Relaxed point defects in SeS3P2Br2Zn8 (P-4)

Each is one defect in a periodic cell, named by the atoms that it adds and removes. Nearby atoms may have rearranged, and its site needn't be the most stable one. Unless it was free, the lattice is the bulk crystal's, which may come from another functional.

One Br vacancy (Br7P8S12Se4Zn32, charge +1), relaxed in r2SCAN:
63
Lattice="-11.202 0 0 0 -11.202 0 -5.601 -5.601 11.0655" pbc="T T T"
Se -0.001 -5.594 0.002
Zn -9.902 -9.576 1.257
Zn -4.305 -9.564 1.251
Zn -6.907 -7.249 1.257
Zn -1.312 -7.233 1.262
Zn -9.902 -3.954 1.274
Zn -4.31 -3.955 1.281
Zn -1.305 -1.653 1.278
Zn -6.896 -1.648 1.284
Br -8.402 -11.203 2.784
Br -2.798 -11.193 2.779
S -11.202 -8.4 2.791
S -5.601 -8.402 2.789
Br -8.406 -5.602 2.777
Br -2.796 -5.588 2.782
S -11.202 -2.8 2.823
S -5.602 -2.802 2.818
Zn -9.995 -12.701 4.347
Zn -4.366 -12.717 4.333
Zn -12.429 -9.667 4.308
Zn -6.796 -9.701 4.31
Zn -9.984 -7.136 4.314
Zn -4.402 -7.104 4.304
Zn -12.413 -4.106 4.343
Zn -6.844 -4.093 4.33
S -13.984 -13.999 5.53
S -8.413 -14.001 5.533
P -11.226 -11.168 5.547
P -5.595 -11.211 5.528
S -8.379 -8.399 5.517
S -2.824 -8.404 5.518
P -5.602 -5.591 5.52
P -11.175 -5.627 5.551
Zn -9.509 -10.12 6.571
Zn -12.895 -6.676 6.567
Zn -7.09 -12.45 6.731
Zn -4.106 -9.981 6.743
Zn -7.095 -6.812 6.738
Zn -4.107 -4.348 6.718
Zn -12.701 -12.438 6.755
Zn -9.694 -4.36 6.753
S -14.023 -5.584 8.249
Br -11.201 -14.003 8.268
Br -5.598 -14.004 8.269
S -14.02 -11.218 8.261
S -8.379 -11.209 8.254
Br -5.603 -8.396 8.26
S -8.38 -5.579 8.257
Zn -12.842 -15.483 9.78
Zn -7.202 -15.467 9.8
Zn -15.2 -12.534 9.802
Zn -9.558 -12.52 9.778
Zn -7.21 -9.889 9.779
Zn -15.189 -6.908 9.772
Zn -13.013 -10.073 9.975
Zn -9.38 -6.725 9.969
Se -11.218 -5.609 11.045
P -14.009 -14.007 11.06
P -8.403 -14 11.061
Se -11.185 -11.206 11.052
P -14.007 -8.372 11.061
P -8.401 -8.428 11.062
Se -5.604 -5.616 11.062

One Br vacancy (Br7P8S12Se4Zn32, charge -1), relaxed in r2SCAN:
63
Lattice="-11.202 0 0 0 -11.202 0 -5.601 -5.601 11.0655" pbc="T T T"
P -2.791 -8.466 0.002
Se -11.144 -5.613 0.026
Zn -4.335 -9.672 1.191
Zn -9.893 -9.578 1.238
Zn -1.272 -7.288 1.24
Zn -9.808 -3.928 1.225
Zn -6.872 -1.615 1.215
Zn -1.329 -1.643 1.23
Zn -6.9 -7.251 1.253
Zn -4.269 -3.977 1.258
Br -8.385 -11.196 2.776
Br -2.772 -11.197 2.817
S -5.619 -8.464 2.78
S -11.184 -8.427 2.807
Br -8.385 -5.588 2.785
Br -2.767 -5.618 2.778
S -5.592 -2.785 2.796
S -11.124 -2.7 2.8
Zn -4.395 -12.692 4.337
Zn -4.423 -7.128 4.288
Zn -12.364 -4.036 4.29
Zn -6.827 -4.044 4.335
Zn -12.382 -9.677 4.401
Zn -6.885 -9.654 4.405
Zn -9.958 -7.164 4.363
Zn -9.976 -12.583 4.455
S -13.978 -13.978 5.505
S -2.826 -8.387 5.524
P -11.186 -5.593 5.499
P -5.596 -5.581 5.506
S -8.415 -13.995 5.569
P -5.613 -11.185 5.554
S -8.457 -8.418 5.616
P -11.131 -11.045 5.731
Zn -12.835 -6.695 6.603
Zn -12.729 -12.361 6.692
Zn -7.155 -6.789 6.671
Zn -4.114 -4.325 6.73
Zn -7.164 -12.362 6.768
Zn -4.102 -9.976 6.781
Zn -9.687 -4.409 6.782
Zn -10.148 -9.584 7.405
S -14.009 -5.569 8.237
Br -11.189 -14.004 8.27
Br -5.593 -13.994 8.276
S -8.444 -11.167 8.3
S -13.922 -11.116 8.276
Br -5.589 -8.401 8.272
S -8.496 -5.753 8.257
Zn -9.89 -7.612 9.301
Zn -12.476 -9.684 9.593
Zn -7.352 -15.651 9.787
Zn -12.77 -15.546 9.827
Zn -15.072 -12.454 9.792
Zn -9.51 -12.513 9.837
Zn -15.141 -6.935 9.764
Zn -7.258 -9.966 9.885
Se -11.12 -5.751 10.904
P -13.979 -14.025 11.038
P -13.892 -8.42 10.961
P -8.441 -8.389 11.014
Se -5.587 -5.628 11.028
Se -11.179 -11.212 11.061

One S vacancy (Br8P8S11Se4Zn32, charge +2), relaxed in r2SCAN:
63
Lattice="-11.202 0 0 0 -11.202 0 -5.601 -5.601 11.0655" pbc="T T T"
P -2.805 -8.402 0.001
Se -5.601 -5.592 0.002
P -8.405 -2.798 0.005
Se -11.195 -0.01 0
P -2.798 -2.799 0.064
Zn -9.887 -9.551 1.191
Zn -4.27 -9.595 1.234
Zn -6.913 -7.253 1.185
Zn -1.338 -7.215 1.237
Zn -9.915 -3.947 1.247
Zn -6.893 -1.656 1.248
Zn -4.308 -3.968 1.295
Zn -1.296 -1.625 1.299
S -11.221 -8.428 2.747
S -5.581 -8.371 2.747
Br -8.406 -11.183 2.785
Br -2.807 -11.193 2.815
Br -8.395 -5.618 2.781
Br -2.796 -5.598 2.802
S -11.193 -2.807 2.815
S -5.612 -2.789 2.818
Zn -6.442 -10.092 3.896
Zn -10.363 -6.711 3.897
Zn -9.981 -12.75 4.345
Zn -12.448 -9.648 4.327
Zn -4.354 -7.143 4.323
Zn -12.434 -4.06 4.345
Zn -6.831 -4.052 4.341
Zn -4.375 -12.747 4.357
P -11.238 -11.211 5.467
S -2.806 -8.403 5.534
P -5.564 -5.583 5.472
S -14 -2.804 5.532
S -8.405 -2.803 5.532
P -5.591 -11.238 5.596
P -11.22 -5.565 5.593
Zn -7.148 -12.453 6.746
Zn -12.741 -12.432 6.711
Zn -4.062 -9.975 6.729
Zn -12.752 -6.825 6.726
Zn -9.659 -4.36 6.743
Zn -4.062 -4.365 6.72
Zn -10.092 -10.365 7.173
Zn -6.704 -6.432 7.179
S -13.991 -11.192 8.247
S -14.013 -5.607 8.249
Br -11.195 -13.997 8.252
Br -5.61 -14.009 8.261
S -8.371 -11.224 8.321
Br -11.188 -8.396 8.276
Br -5.621 -8.404 8.28
S -8.432 -5.58 8.321
Zn -12.832 -15.505 9.772
Zn -7.212 -15.472 9.84
Zn -15.171 -12.497 9.768
Zn -9.591 -12.533 9.835
Zn -12.869 -9.916 9.83
Zn -15.138 -6.89 9.819
Zn -7.253 -9.891 9.884
Zn -9.55 -6.915 9.882
P -14.005 -14.002 11.005
Se -16.796 -11.209 11.062
Se -11.212 -5.602 11.058

One S vacancy (Br8P8S11Se4Zn32, charge -2), relaxed in r2SCAN:
63
Lattice="-11.202 0 0 0 -11.202 0 -5.601 -5.601 11.0655" pbc="T T T"
Se -11.182 -11.146 0.045
Se -5.623 -0.029 0
P -8.432 -8.397 0.098
Zn -1.051 -7.61 1.133
Zn -9.906 -3.993 1.246
Zn -1.312 -1.587 1.248
Zn -4.299 -9.608 1.287
Zn -10.351 -8.966 1.336
Zn -6.907 -7.204 1.296
Zn -4.25 -3.982 1.287
Zn -6.947 -1.629 1.301
Br -8.378 -11.216 2.807
Br -2.801 -11.203 2.78
S -5.589 -8.403 2.819
Br -8.415 -5.587 2.786
Br -2.788 -5.62 2.766
S -11.209 -2.804 2.778
S -5.594 -2.808 2.793
Zn -9.942 -12.736 4.297
Zn -4.358 -12.689 4.288
Zn -6.833 -9.704 4.337
Zn -4.329 -7.118 4.341
Zn -12.443 -4.108 4.297
Zn -6.827 -4.128 4.29
Zn -11.89 -9.335 4.401
Zn -10.381 -7.523 4.401
P -11.214 -11.268 5.492
P -5.573 -11.201 5.531
S -13.954 -8.396 5.523
P -11.187 -5.604 5.474
P -5.602 -5.618 5.52
S -8.369 -2.82 5.527
S -2.821 -2.816 5.512
S -8.378 -8.425 5.556
Zn -12.714 -12.456 6.717
Zn -7.068 -12.446 6.74
Zn -9.646 -10.073 6.66
Zn -4.035 -9.958 6.686
Zn -7.1 -6.862 6.724
Zn -12.739 -6.754 6.706
Zn -9.68 -4.408 6.683
Zn -4.12 -4.372 6.733
S -13.977 -11.192 8.245
Br -11.198 -8.413 8.245
S -8.414 -5.632 8.236
Br -11.249 -14.033 8.275
Br -5.596 -14.007 8.284
S -8.385 -11.232 8.256
Br -5.581 -8.396 8.273
S -14.024 -5.573 8.277
Zn -7.294 -15.568 9.844
Zn -9.596 -12.516 9.775
Zn -12.827 -9.86 9.785
Zn -7.231 -9.886 9.781
Zn -15.196 -6.862 9.845
Zn -9.594 -6.932 9.778
Zn -12.902 -15.496 9.882
Zn -15.097 -12.453 9.859
P -8.475 -14.018 11.034
Se -5.623 -11.182 11.015
Se -11.196 -11.18 11.058
P -14.016 -8.392 11.062
P -8.396 -8.395 11.054

One S vacancy (Br8P8S11Se4Zn32, charge -1, atomic moments summing to 0.6 μB), relaxed in r2SCAN:
63
Lattice="-11.202 0 0 0 -11.202 0 -5.601 -5.601 11.0655" pbc="T T T"
P -2.809 -8.435 0.007
P -8.407 -2.8 0.012
Se -5.615 -0.002 0.005
Se -11.18 -11.12 0.084
P -8.485 -8.398 0.112
Zn -1.063 -7.506 1.196
Zn -4.278 -9.605 1.303
Zn -6.938 -7.215 1.304
Zn -9.889 -3.985 1.287
Zn -4.268 -3.986 1.264
Zn -6.928 -1.625 1.297
Zn -1.313 -1.587 1.263
Zn -10.332 -9.054 1.415
Br -2.763 -5.644 2.742
Br -8.388 -11.201 2.786
Br -2.768 -11.181 2.804
S -5.596 -8.404 2.806
Br -8.433 -5.611 2.811
S -11.211 -2.797 2.795
S -5.589 -2.815 2.792
Zn -9.942 -12.707 4.291
Zn -4.356 -12.703 4.293
Zn -6.835 -9.716 4.313
Zn -12.019 -9.364 4.307
Zn -10.321 -7.5 4.289
Zn -4.341 -7.111 4.312
Zn -12.436 -4.122 4.296
Zn -6.832 -4.114 4.301
P -11.19 -11.194 5.472
P -5.582 -11.208 5.522
S -13.943 -8.39 5.488
S -8.413 -8.428 5.504
P -11.203 -5.668 5.451
P -5.598 -5.616 5.513
S -8.395 -2.818 5.524
S -2.797 -2.813 5.511
Zn -12.702 -12.414 6.684
Zn -7.081 -12.449 6.737
Zn -9.639 -10.045 6.702
Zn -4.035 -9.969 6.671
Zn -7.124 -6.851 6.696
Zn -12.752 -6.767 6.728
Zn -9.685 -4.443 6.659
Zn -4.108 -4.371 6.729
S -13.973 -11.19 8.235
S -8.414 -5.633 8.233
Br -11.241 -14.039 8.258
Br -5.594 -14.01 8.281
S -8.385 -11.237 8.272
Br -11.205 -8.405 8.255
Br -5.581 -8.39 8.27
S -14.031 -5.578 8.287
Zn -7.274 -15.574 9.826
Zn -15.099 -12.456 9.833
Zn -9.563 -12.532 9.818
Zn -12.826 -9.871 9.793
Zn -7.235 -9.891 9.801
Zn -9.596 -6.921 9.786
Zn -12.92 -15.494 9.895
Zn -15.183 -6.857 9.874
Se -5.6 -11.193 11.05
Se -11.206 -11.21 11.062
P -8.397 -8.387 11.061

One Se vacancy (Br8P8S12Se3Zn32, charge +2), relaxed in r2SCAN:
63
Lattice="-11.202 0 0 0 -11.202 0 -5.601 -5.601 11.0655" pbc="T T T"
Se -5.601 -5.609 0
P -2.785 -8.395 0.057
P -8.415 -2.81 0.061
Zn -6.902 -7.252 1.235
Zn -4.306 -3.966 1.24
Zn -4.319 -9.58 1.252
Zn -1.273 -7.205 1.275
Zn -9.925 -4.002 1.283
Zn -6.879 -1.63 1.26
Zn -9.583 -9.272 1.61
Zn -1.635 -1.946 1.616
Br -8.431 -11.198 2.779
Br -2.764 -11.203 2.772
S -11.231 -8.395 2.845
S -5.609 -8.415 2.781
Br -8.41 -5.616 2.757
Br -2.793 -5.593 2.757
S -11.182 -2.817 2.848
S -5.591 -2.794 2.786
Zn -4.397 -12.734 4.344
Zn -6.8 -9.672 4.348
Zn -4.374 -7.128 4.292
Zn -6.833 -4.089 4.288
Zn -9.995 -12.71 4.397
Zn -12.412 -9.702 4.402
Zn -9.961 -7.099 4.356
Zn -12.453 -4.116 4.358
S -14 -13.996 5.536
P -5.6 -11.205 5.525
S -8.4 -8.41 5.531
S -2.808 -8.406 5.521
P -11.203 -5.604 5.526
P -5.6 -5.604 5.465
S -8.391 -2.802 5.516
P -11.196 -11.201 5.584
Zn -7.128 -12.404 6.714
Zn -4.072 -10.004 6.711
Zn -12.696 -6.845 6.699
Zn -7.104 -6.809 6.655
Zn -9.711 -4.351 6.695
Zn -4.098 -4.393 6.654
Zn -12.715 -12.427 6.767
Zn -9.679 -9.971 6.764
S -13.996 -5.579 8.207
S -8.409 -5.619 8.206
Br -11.189 -14.008 8.291
Br -5.604 -14.037 8.27
S -14.006 -11.189 8.271
S -8.391 -11.21 8.27
Br -11.214 -8.396 8.288
Br -5.594 -8.366 8.268
Zn -14.864 -7.23 9.446
Zn -7.528 -15.183 9.454
Zn -12.803 -15.532 9.774
Zn -15.166 -12.483 9.796
Zn -9.553 -12.494 9.822
Zn -12.838 -9.906 9.826
Zn -7.225 -9.921 9.798
Zn -9.595 -6.878 9.771
P -13.999 -14.025 10.995
P -8.414 -8.391 10.997
Se -5.596 -11.204 11.052
Se -11.199 -5.607 11.054

One Se vacancy (Br8P8S12Se3Zn32, charge -2), relaxed in r2SCAN:
63
Lattice="-11.202 0 0 0 -11.202 0 -5.601 -5.601 11.0655" pbc="T T T"
P -8.532 -8.515 0.011
P -2.913 -8.355 0.011
P -8.333 -2.834 0.006
P -2.65 -2.715 0.032
Se -5.612 -5.591 0.066
Zn -10.566 -9.747 0.355
Zn -0.633 -1.587 0.614
Zn -4.328 -9.571 1.307
Zn -7.022 -7.307 1.257
Zn -1.321 -7.286 1.25
Zn -9.847 -3.977 1.283
Zn -4.178 -3.911 1.276
Zn -6.898 -1.653 1.317
S -11.203 -8.47 2.725
Br -8.36 -11.249 2.79
Br -2.825 -11.153 2.773
S -5.658 -8.387 2.819
Br -8.412 -5.634 2.83
Br -2.78 -5.568 2.823
S -11.185 -2.785 2.768
S -5.538 -2.803 2.826
Zn -9.959 -12.71 4.273
Zn -4.326 -12.67 4.326
Zn -12.432 -9.682 4.265
Zn -6.873 -9.708 4.325
Zn -10.106 -7.194 4.313
Zn -4.397 -7.127 4.343
Zn -6.791 -4.076 4.348
Zn -12.346 -4.048 4.341
P -11.204 -11.202 5.494
P -5.601 -11.185 5.522
S -13.996 -8.386 5.54
S -8.43 -8.385 5.544
S -8.402 -2.818 5.532
P -11.217 -5.62 5.593
P -5.598 -5.606 5.554
S -13.984 -2.809 5.551
Zn -12.694 -12.419 6.726
Zn -7.119 -12.416 6.713
Zn -9.705 -9.983 6.718
Zn -4.086 -9.971 6.731
Zn -12.798 -6.77 6.822
Zn -7.119 -6.813 6.788
Zn -9.621 -4.445 6.78
Zn -4.07 -4.402 6.784
Br -5.567 -13.908 8.153
Br -5.627 -8.464 8.217
Br -11.229 -14.032 8.265
S -13.968 -11.183 8.253
S -8.432 -11.212 8.254
Br -11.16 -8.378 8.277
S -14.162 -5.69 8.402
S -8.257 -5.505 8.371
Zn -12.902 -15.558 9.827
Zn -15.136 -12.531 9.765
Zn -9.634 -12.485 9.8
Zn -12.779 -9.887 9.79
Zn -7.243 -9.894 9.78
Zn -9.449 -6.845 9.842
Zn -6.987 -15.414 10.13
Zn -15.464 -6.867 10.29
Se -16.789 -11.219 11.048
Se -11.194 -5.623 11.058

One Se vacancy (Br8P8S12Se3Zn32, charge -1, atomic moments summing to 0.6 μB), relaxed in r2SCAN:
63
Lattice="-11.202 0 0 0 -11.202 0 -5.601 -5.601 11.0655" pbc="T T T"
P -8.55 -8.516 0.003
P -2.819 -8.401 0.023
P -8.415 -2.773 0.031
P -2.65 -2.71 0
Se -5.617 -5.593 0.053
Zn -10.506 -9.78 0.548
Zn -0.714 -1.561 0.724
Zn -4.28 -9.601 1.304
Zn -7.029 -7.311 1.259
Zn -1.308 -7.246 1.288
Zn -9.863 -3.999 1.308
Zn -4.177 -3.908 1.261
Zn -6.93 -1.611 1.324
S -11.201 -8.512 2.709
Br -8.379 -11.214 2.791
Br -2.796 -11.192 2.766
S -5.637 -8.407 2.788
Br -8.412 -5.633 2.816
Br -2.775 -5.576 2.803
S -11.188 -2.753 2.757
S -5.552 -2.794 2.795
Zn -9.95 -12.696 4.285
Zn -4.336 -12.678 4.315
Zn -12.447 -9.699 4.28
Zn -6.85 -9.708 4.321
Zn -10.077 -7.209 4.298
Zn -4.404 -7.14 4.327
Zn -6.781 -4.068 4.334
Zn -12.368 -4.042 4.33
S -13.991 -14.009 5.548
P -11.202 -11.2 5.505
P -5.593 -11.192 5.532
S -8.416 -8.393 5.539
S -2.799 -8.389 5.532
P -5.593 -5.607 5.531
S -8.399 -2.819 5.523
P -11.213 -5.624 5.556
Zn -12.697 -12.416 6.731
Zn -7.121 -12.421 6.715
Zn -9.698 -9.986 6.723
Zn -4.082 -9.969 6.738
Zn -12.792 -6.774 6.793
Zn -7.107 -6.817 6.763
Zn -9.628 -4.437 6.762
Zn -4.08 -4.394 6.767
Br -5.591 -13.958 8.216
Br -11.216 -14.036 8.275
S -13.973 -11.178 8.266
S -8.425 -11.222 8.263
Br -11.18 -8.377 8.285
Br -5.601 -8.413 8.263
S -14.152 -5.673 8.379
S -8.262 -5.528 8.354
Zn -12.894 -15.544 9.814
Zn -15.144 -12.517 9.773
Zn -9.6 -12.521 9.82
Zn -7.231 -9.897 9.769
Zn -12.828 -9.846 9.818
Zn -9.487 -6.851 9.823
Zn -6.983 -15.499 10.055
Zn -15.46 -6.774 10.205
Se -16.793 -11.213 11.055
Se -11.199 -5.612 11.057

One Se vacancy (Br8P8S12Se3Zn32, charge -3, atomic moments summing to 0.5 μB), relaxed in r2SCAN:
63
Lattice="-11.202 0 0 0 -11.202 0 -5.601 -5.601 11.0655" pbc="T T T"
Se -5.627 -11.199 0.003
Se -5.616 -5.626 0.015
P -8.308 -2.826 0.027
P -2.777 -2.755 0.019
Zn -10.404 -9.922 0.141
Zn -0.761 -1.816 0.742
Zn -7.012 -7.289 1.242
Zn -1.251 -7.349 1.215
Zn -9.887 -3.93 1.234
Zn -4.315 -9.556 1.279
Zn -4.251 -3.97 1.27
Zn -6.858 -1.674 1.331
S -11.172 -8.482 2.731
Br -8.333 -11.261 2.831
Br -2.815 -11.155 2.752
S -5.645 -8.371 2.797
Br -8.394 -5.641 2.832
Br -2.79 -5.578 2.818
S -11.196 -2.858 2.852
S -5.527 -2.819 2.855
Zn -9.966 -12.71 4.285
Zn -4.311 -12.663 4.326
Zn -12.425 -9.653 4.256
Zn -6.86 -9.698 4.301
Zn -10.081 -7.201 4.292
Zn -4.404 -7.103 4.336
Zn -6.815 -4.089 4.344
Zn -12.358 -4.092 4.41
P -11.207 -11.184 5.483
P -5.583 -11.162 5.501
S -8.412 -8.389 5.532
S -2.801 -8.378 5.515
S -8.399 -2.806 5.53
S -13.978 -13.999 5.551
P -11.17 -5.65 5.595
P -5.612 -5.599 5.56
Zn -12.684 -12.408 6.724
Zn -7.108 -12.392 6.681
Zn -9.705 -9.969 6.705
Zn -4.114 -9.917 6.728
Zn -7.115 -6.823 6.807
Zn -12.79 -6.747 6.783
Zn -9.63 -4.422 6.791
Zn -4.053 -4.407 6.772
Br -5.542 -13.844 8.11
Br -11.198 -14.001 8.24
S -8.428 -11.208 8.229
S -13.97 -11.139 8.218
Br -5.646 -8.439 8.246
Br -11.161 -8.394 8.273
S -14.127 -5.687 8.307
S -8.279 -5.509 8.364
Zn -9.61 -12.513 9.766
Zn -15.128 -12.448 9.763
Zn -12.795 -9.883 9.785
Zn -7.271 -9.86 9.752
Zn -9.497 -6.821 9.833
Zn -13.055 -15.636 9.886
Zn -6.908 -15.41 10.087
Zn -15.46 -6.719 10.863
P -8.475 -13.978 11.046
Se -5.623 -11.188 11.031
P -14.145 -14.028 11.06

One P vacancy (Br8P7S12Se4Zn32, charge +3), relaxed in r2SCAN:
63
Lattice="-11.202 0 0 0 -11.202 0 -5.601 -5.601 11.0655" pbc="T T T"
P -2.804 -8.404 0.018
Se -5.582 -11.193 0.064
Se -11.216 -5.616 0.056
Zn -9.907 -3.914 1.245
Zn -6.908 -1.684 1.246
Zn -4.267 -9.536 1.307
Zn -1.338 -7.272 1.301
Zn -4.298 -3.95 1.252
Zn -1.316 -1.656 1.259
Zn -10.32 -10.083 1.767
Zn -6.484 -6.714 1.783
Br -8.374 -11.158 2.765
Br -2.791 -11.186 2.767
Br -8.432 -5.637 2.771
Br -2.809 -5.615 2.763
S -11.198 -2.796 2.79
S -5.607 -2.801 2.789
S -11.2 -8.36 2.859
S -5.6 -8.441 2.863
Zn -4.381 -12.696 4.287
Zn -12.422 -4.112 4.283
Zn -10.006 -12.763 4.359
Zn -12.458 -9.696 4.364
Zn -4.345 -7.103 4.366
Zn -6.8 -4.043 4.358
Zn -6.84 -9.66 4.451
Zn -9.962 -7.143 4.453
P -11.182 -11.194 5.518
P -5.593 -11.219 5.536
S -13.999 -8.397 5.53
P -11.206 -5.582 5.538
P -5.615 -5.603 5.521
S -8.399 -2.8 5.529
S -2.797 -2.802 5.45
S -8.402 -8.406 5.61
Zn -12.739 -12.44 6.611
Zn -4.057 -4.358 6.614
Zn -7.151 -12.402 6.705
Zn -4.098 -9.943 6.69
Zn -12.699 -6.855 6.701
Zn -9.642 -4.402 6.7
Zn -9.706 -9.989 6.78
Zn -7.093 -6.815 6.772
S -13.957 -11.191 8.195
S -14.041 -5.598 8.201
Br -11.241 -13.973 8.285
Br -5.563 -14.029 8.288
S -8.396 -11.213 8.272
Br -11.216 -8.395 8.289
Br -5.584 -8.405 8.282
S -8.403 -5.592 8.269
Zn -15.692 -12.068 9.272
Zn -12.309 -4.723 9.285
Zn -7.292 -15.508 9.825
Zn -9.509 -12.496 9.829
Zn -12.87 -9.864 9.767
Zn -7.251 -9.887 9.794
Zn -15.131 -6.935 9.762
Zn -9.547 -6.913 9.796
Se -11.222 -11.196 11.002
P -14.007 -8.401 11.05
Se -5.588 -5.617 11.001
P -8.404 -8.404 11.059

One P vacancy (Br8P7S12Se4Zn32, charge -3), relaxed in r2SCAN:
63
Lattice="-11.202 0 0 0 -11.202 0 -5.601 -5.601 11.0655" pbc="T T T"
Se -11.199 -11.204 0.013
Se -11.185 -5.592 0.005
Zn -6.883 -7.222 1.245
Zn -4.23 -9.615 1.251
Zn -9.879 -9.529 1.303
Zn -1.217 -7.326 1.283
Zn -4.312 -3.968 1.255
Zn -9.991 -3.862 1.3
Zn -1.327 -1.67 1.315
Zn -6.978 -1.59 1.266
Br -2.864 -11.253 2.733
Br -8.332 -11.135 2.733
Br -8.412 -5.576 2.746
Br -2.786 -5.616 2.749
S -5.527 -8.371 2.754
S -5.669 -2.82 2.761
S -11.227 -8.508 2.86
S -11.175 -2.678 2.875
Zn -4.435 -12.72 4.268
Zn -6.763 -9.676 4.255
Zn -10.034 -7.176 4.327
Zn -6.841 -4.107 4.338
Zn -12.373 -4.026 4.327
Zn -4.357 -7.101 4.351
Zn -12.091 -9.911 5.143
Zn -10.314 -12.538 5.262
S -8.296 -8.331 5.415
S -2.914 -2.875 5.416
P -5.606 -11.197 5.522
P -11.204 -5.602 5.53
P -5.602 -5.602 5.525
S -2.837 -8.335 5.586
S -8.351 -2.879 5.597
Zn -12.647 -12.191 5.992
Zn -9.746 -10.227 5.985
Zn -7.197 -12.37 6.71
Zn -4.026 -10.01 6.707
Zn -7.091 -6.835 6.725
Zn -4.115 -4.366 6.727
Zn -12.738 -6.792 6.761
Zn -9.671 -4.416 6.765
S -13.911 -11.232 8.184
S -8.491 -11.152 8.203
Br -11.134 -14.075 8.333
Br -5.574 -13.979 8.285
Br -5.617 -8.406 8.285
Br -11.255 -8.337 8.317
S -8.385 -5.662 8.283
S -14.019 -5.541 8.281
Zn -12.869 -9.877 9.743
Zn -7.226 -15.516 9.791
Zn -12.791 -15.437 9.788
Zn -9.523 -12.517 9.755
Zn -15.077 -12.418 9.778
Zn -7.303 -9.977 9.79
Zn -9.61 -6.965 9.796
Zn -15.164 -6.886 9.798
P -8.368 -14 11.049
Se -11.197 -11.194 11.02
P -14.002 -13.974 11.058
P -14.036 -8.409 11.059
P -8.397 -8.425 11.063
Se -11.209 -5.606 11.056

One P vacancy (Br8P7S12Se4Zn32, charge +1), loosely relaxed in r2SCAN:
63
Lattice="-11.202 0 0 0 -11.202 0 -5.601 -5.601 11.0655" pbc="T T T"
P -2.772 -8.403 0.004
Se -5.62 -5.607 0.01
P -2.803 -2.839 0.02
Se -5.608 -0.015 0.019
Zn -4.327 -9.531 1.233
Zn -6.925 -7.254 1.249
Zn -1.226 -7.199 1.168
Zn -6.898 -1.689 1.241
Zn -1.244 -1.718 1.248
Zn -9.844 -9.663 1.252
Zn -4.31 -3.99 1.293
Zn -9.867 -3.927 1.315
Br -2.756 -11.182 2.828
S -11.154 -8.396 2.779
S -5.634 -8.422 2.799
Br -8.408 -5.615 2.797
Br -2.789 -5.643 2.759
S -5.625 -2.806 2.811
Br -8.571 -11.214 2.916
S -11.179 -2.769 2.857
Zn -12.881 -9.263 3.9
Zn -6.859 -9.797 4.25
Zn -9.996 -7.07 4.339
Zn -4.484 -7.07 4.304
Zn -12.448 -4.107 4.287
Zn -6.908 -4.041 4.345
Zn -4.42 -12.799 4.401
Zn -10.431 -12.693 4.807
P -5.624 -11.23 5.527
S -8.368 -8.375 5.478
P -11.21 -5.579 5.533
P -5.627 -5.534 5.529
S -13.977 -2.812 5.515
S -8.491 -13.976 5.569
S -2.879 -8.366 5.557
Zn -12.327 -12.409 6.38
Zn -7.122 -12.474 6.715
Zn -4.062 -10.102 6.734
Zn -12.733 -6.769 6.709
Zn -4.062 -4.362 6.726
Zn -7.073 -6.793 6.758
Zn -9.7 -4.386 6.781
Zn -9.307 -9.602 7.097
S -13.784 -11.278 8.079
Br -11.191 -8.466 8.202
Br -5.589 -8.442 8.243
Br -11.178 -14.032 8.31
Br -5.592 -13.997 8.271
S -8.391 -11.249 8.293
S -14.004 -5.606 8.256
S -8.396 -5.626 8.275
Zn -15.037 -12.527 9.66
Zn -12.828 -15.505 9.792
Zn -7.222 -15.503 9.793
Zn -9.612 -12.535 9.845
Zn -12.879 -9.968 9.773
Zn -7.179 -9.916 9.845
Zn -15.168 -6.92 9.78
Zn -9.51 -6.869 9.877
P -14.008 -14.021 11.05
Se -16.675 -11.193 11.004
P -14 -8.422 11.027
Se -5.604 -5.634 11.049

One P vacancy (Br8P7S12Se4Zn32, charge -1), relaxed in r2SCAN:
63
Lattice="-11.202 0 0 0 -11.202 0 -5.601 -5.601 11.0655" pbc="T T T"
Se -11.197 -11.202 0.013
P -8.419 -8.375 0.016
P -2.773 -8.391 0
P -8.425 -2.811 0.007
P -2.777 -2.826 0.018
Se -11.183 -5.592 0.122
Zn -4.311 -9.567 1.203
Zn -6.901 -1.633 1.224
Zn -9.914 -9.547 1.303
Zn -6.906 -7.202 1.255
Zn -4.297 -3.986 1.259
Zn -1.293 -1.648 1.305
Zn -1.271 -7.332 1.368
Zn -9.912 -3.866 1.391
Br -8.301 -11.157 2.677
Br -2.911 -11.237 2.666
S -5.57 -8.37 2.772
Br -8.43 -5.606 2.809
Br -2.754 -5.584 2.796
S -5.631 -2.826 2.78
S -11.284 -8.623 2.973
S -11.118 -2.562 2.975
Zn -4.414 -12.727 4.289
Zn -6.784 -9.681 4.28
Zn -4.361 -7.078 4.317
Zn -6.842 -4.111 4.329
Zn -10.055 -7.213 4.385
Zn -12.337 -3.993 4.377
Zn -9.862 -12.391 4.645
Zn -12.573 -10.005 4.624
S -2.795 -13.961 5.499
P -5.597 -11.199 5.529
S -8.404 -8.461 5.503
P -11.194 -5.6 5.538
P -5.604 -5.601 5.53
S -2.854 -8.326 5.579
S -8.357 -2.864 5.582
Zn -12.963 -11.857 6.115
Zn -9.451 -10.547 6.146
Zn -7.11 -6.862 6.72
Zn -4.087 -4.352 6.719
Zn -7.077 -12.469 6.762
Zn -4.128 -9.921 6.766
Zn -12.707 -6.803 6.774
Zn -9.688 -4.393 6.781
Br -11.175 -13.964 8.222
S -13.987 -11.171 8.228
S -8.409 -11.225 8.237
Br -11.227 -8.449 8.21
Br -5.567 -13.998 8.3
Br -5.635 -8.409 8.309
S -8.385 -5.653 8.268
S -14.012 -5.556 8.27
Zn -7.249 -15.528 9.812
Zn -12.815 -15.421 9.769
Zn -9.569 -12.542 9.762
Zn -15.121 -12.424 9.825
Zn -7.266 -9.985 9.84
Zn -12.828 -9.849 9.753
Zn -9.579 -6.988 9.764
Zn -15.145 -6.879 9.817
Se -11.2 -11.196 11.03
Se -11.203 -5.611 10.994
